Relaxed structures: Pd(001) on BaF2(111) (fluorite structure)

The metal film is strained to fit the substrate, and the learned potential PET-MAD placed it. DFT then relaxed the substrate's upper half and the film's two nearest planes, with the rest of the film rigid.

The substrate's slab alone (21 Ba and 42 F atoms), relaxed in r2SCAN+rVV10:
63
Lattice="-2.1784 11.3194 0 -8.7137 -7.5463 0 0 0 27.9908" pbc="T T F"
F -8.708 -5.031 5.5
F -6.53 -1.258 5.5
F -2.173 -1.258 5.5
F -8.708 2.515 5.5
F -4.351 2.515 5.5
F -6.53 6.288 5.5
F -2.173 6.288 5.5
Ba -8.712 -2.516 6.322
Ba -4.355 -2.516 6.322
Ba -6.533 1.257 6.322
Ba -2.176 1.257 6.322
Ba -8.712 5.03 6.322
Ba -4.355 5.03 6.322
Ba -2.176 8.803 6.322
F -6.529 -3.773 7.232
F -8.708 0 7.232
F -4.351 0 7.232
F -10.886 3.774 7.232
F -6.529 3.774 7.232
F -2.172 3.774 7.232
F -4.351 7.547 7.232
F -8.712 -2.514 8.972
F -4.355 -2.514 8.972
F -6.534 1.259 8.972
F -2.177 1.259 8.972
F -8.712 5.032 8.972
F -4.355 5.032 8.972
F -2.177 8.805 8.972
Ba -6.535 -3.773 9.886
Ba -8.714 0 9.886
Ba -4.357 0 9.886
Ba 0 0 9.886
Ba -6.535 3.773 9.886
Ba -2.178 3.773 9.886
Ba -4.357 7.546 9.886
F -8.71 -5.03 10.798
F -6.531 -1.257 10.798
F -2.175 -1.257 10.798
F -8.71 2.516 10.798
F -4.353 2.516 10.798
F -6.531 6.29 10.798
F -2.175 6.29 10.798
F -6.53 -3.775 12.54
F -8.708 -0.002 12.54
F -4.351 -0.002 12.54
F -10.887 3.771 12.54
F -6.53 3.771 12.54
F -2.173 3.771 12.54
F -4.351 7.544 12.54
Ba -8.711 -5.033 13.449
Ba -6.532 -1.26 13.449
Ba -2.176 -1.26 13.449
Ba -8.711 2.513 13.449
Ba -4.354 2.513 13.449
Ba -6.532 6.286 13.449
Ba -2.176 6.286 13.449
F -8.708 -2.518 14.268
F -4.352 -2.518 14.268
F -6.53 1.255 14.268
F -2.173 1.255 14.268
F -8.708 5.028 14.268
F -4.352 5.028 14.268
F -2.173 8.802 14.268

The strained film alone (60 Pd atoms), relaxed in r2SCAN+rVV10:
60
Lattice="-2.1784 11.3194 0 -8.7137 -7.5463 0 0 0 27.9908" pbc="T T F"
Pd -8.184 -6.56 16.586
Pd -6.587 -4.296 16.586
Pd -8.91 -2.787 16.586
Pd -4.989 -2.033 16.586
Pd -7.313 -0.523 16.586
Pd -3.392 0.231 16.586
Pd -9.637 0.986 16.586
Pd -5.715 1.74 16.586
Pd -1.794 2.495 16.586
Pd -8.039 3.25 16.586
Pd -4.118 4.004 16.586
Pd -6.442 5.514 16.586
Pd -2.521 6.268 16.586
Pd -4.844 7.778 16.586
Pd -3.247 10.041 16.586
Pd -8.549 -4.674 18.501
Pd -4.628 -3.92 18.501
Pd -6.951 -2.41 18.501
Pd -3.03 -1.656 18.501
Pd -9.275 -0.901 18.501
Pd -5.354 -0.147 18.501
Pd -1.432 0.608 18.501
Pd -7.677 1.363 18.501
Pd -3.756 2.117 18.501
Pd -10.001 2.872 18.501
Pd -6.08 3.627 18.501
Pd -2.159 4.381 18.501
Pd -8.403 5.136 18.501
Pd -4.482 5.89 18.501
Pd -2.885 8.154 18.501
Pd -8.186 -6.562 20.435
Pd -6.589 -4.298 20.435
Pd -8.913 -2.789 20.435
Pd -4.991 -2.034 20.435
Pd -7.315 -0.525 20.435
Pd -3.394 0.23 20.435
Pd -9.639 0.985 20.435
Pd -5.718 1.739 20.435
Pd -1.796 2.494 20.435
Pd -8.041 3.248 20.435
Pd -4.12 4.003 20.435
Pd -6.444 5.512 20.435
Pd -2.523 6.267 20.435
Pd -4.846 7.776 20.435
Pd -3.249 10.04 20.435
Pd -8.549 -4.675 22.381
Pd -4.628 -3.921 22.381
Pd -6.952 -2.411 22.381
Pd -3.031 -1.657 22.381
Pd -9.276 -0.902 22.381
Pd -5.354 -0.147 22.381
Pd -1.433 0.607 22.381
Pd -7.678 1.362 22.381
Pd -3.757 2.116 22.381
Pd -10.002 2.871 22.381
Pd -6.081 3.626 22.381
Pd -2.159 4.38 22.381
Pd -8.404 5.135 22.381
Pd -4.483 5.89 22.381
Pd -2.886 8.153 22.381
